Relaxed crystal structures

ScAgSn (P-62m), relaxed in r2SCAN:
{"group": "P-62m", "cell": {"a": 7.153, "c": 4.328}, "sites": [["Sc", "3g", 0.5683, 0, 0.5], ["Ag", "3f", 0.2477, 0, 0], ["Sn", "2c", "1/3", "2/3", 0], ["Sn", "1b", 0, 0, 0.5]]}

AgAu3Sn (P213), relaxed in r2SCAN:
{"group": "P2_13", "cell": {"a": 7.287}, "sites": [["Sn", "4a", 0.7242, 0.7242, 0.7242], ["Ag", "4a", 0.072, 0.072, 0.072], ["Au", "12b", 0.1013, 0.2205, 0.4351]]}

AgAu3Sn (P21/m), no spin, relaxed in r2SCAN:
{"group": "P2_1/m", "cell": {"a": 5.195, "b": 4.824, "c": 7.936, "beta": 110.56}, "sites": [["Au", "2e", 0.3237, 0.25, -0.0002], ["Au", "2e", 0.5172, 0.25, 0.3965], ["Sn", "2e", 0.7282, 0.25, 0.7984], ["Ag", "2e", 0.914, 0.25, 0.2119], ["Au", "2e", 0.1256, 0.25, 0.5994]]}

Pd2AgSn (Fm-3m), relaxed in r2SCAN:
{"group": "Fm-3m", "cell": {"a": 6.442}, "sites": [["Pd", "8c", 0.25, 0.25, 0.25], ["Ag", "4a", 0, 0, 0], ["Sn", "4b", 0.5, 0.5, 0.5]]}

Pd5Ag2ZnSn2 (R-3m), relaxed in r2SCAN:
{"group": "R-3m", "cell": {"a": 4.521, "c": 27.63}, "sites": [["Zn", "3a", 0, 0, 0], ["Pd", "6c", 0, 0, 0.0934], ["Ag", "6c", 0, 0, 0.1973], ["Pd", "6c", 0, 0, 0.304], ["Sn", "6c", 0, 0, 0.4023], ["Pd", "3b", 0, 0, 0.5]]}

Pd5Ag2CdSn2 (R-3m), relaxed in r2SCAN:
{"group": "R-3m", "cell": {"a": 4.564, "c": 28.028}, "sites": [["Cd", "3a", 0, 0, 0], ["Pd", "6c", 0, 0, 0.0975], ["Ag", "6c", 0, 0, 0.1972], ["Pd", "6c", 0, 0, 0.3003], ["Sn", "6c", 0, 0, 0.4029], ["Pd", "3b", 0, 0, 0.5]]}

Pd5Ag2ZnSn2 (I4/m), relaxed in r2SCAN:
{"group": "I4/m", "cell": {"a": 10.347, "c": 6.053}, "sites": [["Zn", "2a", 0, 0, 0], ["Zn", "2b", 0, 0, 0.5], ["Sn", "8h", 0.3897, 0.1963, 0], ["Ag", "8h", 0.1088, 0.2986, 0], ["Pd", "16i", 0.189, 0.0868, 0.255], ["Pd", "4d", 0, 0.5, 0.25]]}

Pd5Ag2ZnSn2 (C2/m), relaxed in r2SCAN:
{"group": "I2/m", "cell": {"a": 10.513, "b": 6.046, "c": 10.192, "beta": 91.16}, "sites": [["Zn", "2a", 0, 0, 0], ["Zn", "2b", 0, 0.5, 0], ["Sn", "4i", 0.3894, 0, 0.1949], ["Sn", "4i", 0.8025, 0, 0.3903], ["Ag", "4i", 0.1096, 0, 0.3002], ["Ag", "4i", 0.7025, 0, 0.1087], ["Pd", "8j", 0.1876, 0.2547, 0.0877], ["Pd", "8j", 0.9143, 0.2545, 0.1905], ["Pd", "4h", 0.5, 0.2498, 0]]}

Pd5Ag3Sn2 (I4/m), relaxed in r2SCAN:
{"group": "I4/m", "cell": {"a": 9.846, "c": 6.855}, "sites": [["Ag", "2a", 0, 0, 0], ["Ag", "2b", 0, 0, 0.5], ["Sn", "8h", 0.3961, 0.1952, 0], ["Ag", "8h", 0.0906, 0.2842, 0], ["Pd", "16i", 0.2065, 0.1026, 0.2694], ["Pd", "4d", 0, 0.5, 0.25]]}
